Relaxed structures from a DFT study of N on O's site in amorphous In-Ga-Zn oxide (In:Ga:Zn = 3:1:1)

They can include metastable forms and reference structures, such as a clean host or a free molecule. Learned potentials proposed many of the starting structures, and made any amorphous part.

A periodic cell (Ga14In42NO97Zn14, charge -1), relaxed in HSE06:
168
Lattice="12.9138 0 0 0 12.9138 0 0 0 12.9138" pbc="T T T"
In 5.004 7.365 0.032
In 4.903 10.687 0.155
O 3.807 12.496 0.21
Ga 9.43 1.404 0.437
O 11.311 1.803 0.365
Ga 5.151 0.837 0.451
O 4.049 2.457 0.455
O 1.133 5.93 0.612
O 8.762 9.606 0.558
In 1.991 2.415 0.709
O 11.73 8.354 0.657
O 11.322 4.87 1.032
Zn 2.419 9.069 1.001
In 0.032 12.715 0.985
O 8.577 6.034 1.137
O 6.015 5.137 1.207
Ga 2.811 5.85 1.313
O 1.113 10.828 1.26
O 6.416 11.779 1.288
O 6.237 8.35 1.521
O 11.354 11.241 1.62
O 6.164 1.572 1.747
Ga 11.826 3.073 1.679
O 3.651 7.399 1.701
Ga 12.564 9.683 1.728
In 12.467 6.647 1.755
O 1.81 0.635 2.001
O 3.851 10.163 1.971
O 0.691 3.206 2.062
In 5.179 3.463 2.132
O 8.999 1.074 2.161
O 1.068 8.316 2.162
In 7.496 10.042 2.181
O 3.19 4.362 2.277
Ga 7.347 0.206 2.454
In 2.794 11.821 2.473
In 7.085 6.571 2.604
O 12.11 0.658 2.769
In 9.785 5.012 2.828
In 4.688 8.607 3.143
O 8.447 11.623 3.072
O 10.848 3.288 3.204
In 10.335 12.52 3.211
O 8.34 8.417 3.379
O 11.043 6.6 3.495
O 12.026 9.291 3.464
O 0.831 6.061 3.632
O 7.944 5.017 3.662
In 0.872 0.81 3.941
In 1.914 4.12 3.92
Ga 1.452 7.829 3.905
O 6.067 10.004 3.981
O 5.332 3.289 4.111
O 5.769 7.072 4.072
O 6.762 0.587 4.234
In 10.245 8.589 4.171
O 1.279 11.572 4.204
O 3.922 12.526 4.17
O 3.183 7.951 4.439
O 2.427 2.111 4.518
Zn 4.46 1.62 4.644
O 10.811 10.998 4.747
Ga 12.698 10.44 4.891
O 10.02 0.833 4.961
Zn 6.803 4.239 5.031
In 5.902 11.812 5.025
In 12.196 5.65 5.145
Zn 8.213 1.394 5.204
O 0.231 3.754 5.216
In 11.243 2.547 5.25
O 0.666 8.709 5.317
In 7.346 8.897 5.338
O 10.47 4.565 5.582
In 4.365 6.632 5.602
O 2.982 4.867 5.66
O 12.849 1.198 5.833
In 2.721 11.574 5.856
O 9.264 8.278 5.978
O 8.074 3.145 6.137
O 7.73 10.94 6.118
Zn 1.419 2.425 6.263
In 9.731 11.783 6.32
O 5.734 5.245 6.407
O 5.075 1.927 6.52
O 5.831 8.114 6.581
O 0.04 11.038 6.603
O 0.303 6.442 6.738
O 2.793 9.763 6.778
N 4.82 11.748 6.835
Ga 1.611 8.352 6.905
Ga 9.508 4.306 7.147
O 8.277 0.505 7.173
In 4.327 3.862 7.159
Zn 1.844 5.318 7.267
O 3.031 7.121 7.28
O 2.082 12.885 7.317
O 2.686 2.55 7.633
O 10.688 2.766 7.602
Zn 6.782 6.617 7.615
In 4.693 9.679 7.566
In 6.948 2.178 7.651
In 0.021 12.895 7.676
O 10.833 12.912 7.711
In 3.968 0.644 7.896
O 8.244 5.352 7.943
Zn 9.424 8.688 7.934
O 10.303 10.359 7.876
Zn 12.259 9.911 8.047
In 6.979 11.863 8.026
Ga 9.736 1.308 8.449
O 0.612 8.52 8.443
O 10.818 5.143 8.545
O 3.247 4.891 8.739
In 12.487 6.586 8.732
O 6.367 10.069 8.692
O 5.895 0.609 8.849
O 5.697 3.405 8.79
O 0.549 4.544 8.809
Ga 11.856 3.566 8.978
Ga 3.733 6.736 9.037
O 8.023 7.852 8.989
O 8.414 2.4 9.154
O 10.876 7.836 9.18
O 0.114 1.921 9.307
O 5.581 6.53 9.287
O 12.534 11.499 9.331
O 4.158 8.728 9.403
In 2.003 3.039 9.532
In 9.318 6.309 9.593
In 10.383 11.62 9.623
O 8.323 11.91 9.665
Zn 6.476 4.877 9.812
O 3.449 1.419 10.103
In 6.337 8.601 10.091
O 10.422 0.809 10.185
O 2.359 7.084 10.243
In 5.507 1.984 10.369
In 2.484 9.17 10.563
Zn 9.205 3.119 10.72
O 11.211 3.497 10.807
O 8.209 4.923 10.791
O 2.184 11.313 10.77
O 12.527 6.292 10.966
Ga 0.357 11.121 10.973
O 10.491 10.058 11.074
In 12.101 1.426 11.216
In 11.601 8.257 11.296
O 0.505 9.319 11.338
Zn 2.714 0.125 11.434
O 5.842 3.763 11.473
In 1.543 5.741 11.492
In 7.413 12.01 11.473
O 2.124 3.727 11.552
O 10.007 6.839 11.633
O 6.267 10.305 11.594
O 6.111 0.665 11.812
O 6.726 7.366 11.801
Zn 4.061 4.011 12.03
Zn 11.183 5.156 11.968
O 12.15 12.173 12.015
O 1.088 1.102 12.274
O 3.67 9.033 12.374
O 3.645 5.812 12.513
O 8.681 2.878 12.601
O 9.054 12.647 12.59
In 7.47 4.568 12.729
In 8.557 7.724 12.791
In 10.237 10.963 12.865
